Relaxed surfaces of Sb4MgSe7 (P-3m1)

Miller indices refer to the conventional cell with roughly a = 4.0 Å, c = 22.4 Å. A slab's termination, or an adsorbate's site, needn't be the most stable one. Unless it was free, the lattice is the bulk crystal's, which may come from another functional.

A (0001) slab (1 Mg, 4 Sb and 7 Se atoms), relaxed in r2SCAN+rVV10 with the first 6 atoms held:
12
Lattice="4.0134 0 0 -2.0067 3.4757 0 0 0 33.9665" pbc="T T F"
Sb 2.007 1.159 12.475
Se 0 2.317 14.027
Se 0 0 16.885
Sb 2.007 1.159 18.413
Se 0 2.317 20.362
Mg 0 0 21.846
Se 2.007 1.159 7.166
Sb 0 2.317 8.711
Se 0 0 10.6
Se 2.007 1.159 23.325
Sb 0 2.317 25.28
Se 0 0 26.803

A (10-14) slab (4 Mg, 16 Sb and 28 Se atoms), relaxed in r2SCAN+rVV10 with the first 24 atoms held:
48
Lattice="4.0134 0 0 0 26.4528 0 0 0 23.8904" pbc="T T F"
Se 2.007 2.394 10.117
Sb 0 0.485 10.3
Se 0 13.712 10.3
Se 2.007 24.671 10.261
Sb 2.007 7.363 10.463
Se 0 9.573 10.467
Sb 2.007 11.783 10.47
Mg 0 22.799 10.467
Se 0 5.434 10.634
Sb 0 18.661 10.634
Se 2.007 20.928 10.673
Se 2.007 16.752 10.816
Se 0 0.567 13.074
Se 0 22.844 13.218
Se 2.007 11.885 13.257
Sb 2.007 25.111 13.257
Sb 0 5.536 13.42
Se 2.007 7.746 13.424
Sb 0 9.956 13.427
Mg 2.007 20.973 13.424
Se 2.007 3.607 13.59
Sb 2.007 16.834 13.591
Se 0 19.102 13.63
Se 0 14.926 13.773
Se 0 4.298 7.334
Sb 2.007 2.571 7.405
Se 2.007 15.616 7.44
Se 0 26.437 7.397
Se 2.007 11.414 7.599
Sb 0 13.903 7.601
Sb 0 9.458 7.735
Mg 2.007 24.811 7.681
Se 0 22.762 7.766
Se 2.007 7.375 7.882
Sb 2.007 20.653 7.882
Se 0 18.708 7.956
Se 2.007 25.064 15.935
Se 0 9.944 16.009
Sb 0 23.119 16.008
Se 2.007 21.01 16.124
Sb 2.007 7.862 16.155
Mg 0 18.961 16.209
Sb 2.007 3.416 16.29
Se 0 5.905 16.292
Se 0 1.703 16.45
Sb 0 14.748 16.485
Se 2.007 17.335 16.493
Se 2.007 13.022 16.557

A (10-13) slab (4 Mg, 16 Sb and 28 Se atoms), relaxed in r2SCAN+rVV10 with the first 18 atoms held:
48
Lattice="4.0134 0 0 2.0067 24.803 0 0 0 27.0849" pbc="T T F"
Mg 2.007 21.881 11.382
Se 4.013 20.047 11.809
Sb 2.007 17.791 12.041
Se 2.007 12.838 12.3
Se 4.013 15.918 12.45
Sb 4.013 10.943 12.699
Se 2.007 8.749 12.959
Sb 4.013 6.554 13.219
Se 4.013 1.579 13.467
Se 2.007 4.659 13.618
Sb 4.013 24.509 13.876
Se 2.007 22.253 14.108
Mg 4.013 20.42 14.535
Se 2.007 18.586 14.963
Sb 4.013 16.33 15.195
Se 4.013 11.377 15.453
Se 2.007 14.457 15.604
Sb 2.007 9.482 15.852
Se 4.013 4.641 7.272
Sb 2.007 2.932 7.447
Se 4.013 0.23 7.864
Mg 4.013 23.407 8.482
Se 2.007 21.5 8.71
Sb 4.013 19.384 9.08
Se 4.013 14.382 9.219
Se 2.007 17.489 9.356
Sb 2.007 12.703 9.596
Se 4.013 10.239 9.884
Se 2.007 2.971 10.108
Sb 2.007 8.32 10.268
Sb 4.013 1.089 10.47
Se 4.013 6.248 10.685
Se 4.013 23.66 11.096
Se 4.013 7.242 16.358
Sb 2.007 4.98 16.598
Se 4.013 24.758 16.563
Sb 2.007 22.867 16.85
Se 4.013 3.07 16.943
Se 4.013 20.75 17.219
Mg 2.007 18.78 17.545
Se 4.013 17.159 17.993
Sb 2.007 14.605 18.313
Se 2.007 9.755 18.452
Se 4.013 12.894 18.581
Sb 4.013 7.744 18.942
Se 2.007 5.728 19.285
Sb 4.013 3.169 19.62
Se 2.007 1.479 19.915

A (10-12) slab (4 Mg, 16 Sb and 28 Se atoms), relaxed in r2SCAN+rVV10 with the first 18 atoms held:
48
Lattice="4.0134 0 0 0 23.5539 0 0 0 27.9963" pbc="T T F"
Se 2.007 23.262 11.669
Sb 0 11.865 11.786
Se 2.007 9.725 12.338
Mg 0 21.502 12.338
Sb 0 7.585 12.889
Se 2.007 19.743 13.007
Se 2.007 5.761 13.538
Sb 0 17.538 13.538
Se 0 2.688 13.802
Se 2.007 15.737 14.195
Sb 2.007 0.887 14.458
Se 0 12.664 14.458
Se 0 22.236 14.99
Sb 2.007 10.84 15.107
Se 0 8.7 15.659
Mg 2.007 20.477 15.659
Sb 2.007 6.56 16.21
Se 0 18.717 16.328
Se 0 4.937 7.179
Sb 2.007 3.264 7.577
Se 0 14.863 7.973
Se 0 0.604 8.368
Sb 2.007 13.23 8.505
Se 0 10.785 9.099
Mg 2.007 22.596 9.163
Sb 2.007 8.924 9.729
Se 0 20.757 9.717
Se 2.007 3.62 10.201
Se 0 6.923 10.409
Sb 2.007 18.713 10.397
Sb 0 1.785 10.816
Se 0 16.887 10.947
Se 2.007 13.707 11.147
Se 0 4.718 16.849
Se 2.007 1.538 17.049
Sb 2.007 16.64 17.18
Se 2.007 11.503 17.587
Sb 0 23.266 17.599
Se 0 14.805 17.795
Sb 0 9.501 18.267
Se 2.007 21.222 18.279
Mg 0 19.383 18.833
Se 2.007 7.64 18.898
Sb 0 5.195 19.491
Se 2.007 17.821 19.629
Se 2.007 3.562 20.024
Sb 0 15.161 20.419
Se 2.007 13.488 20.817
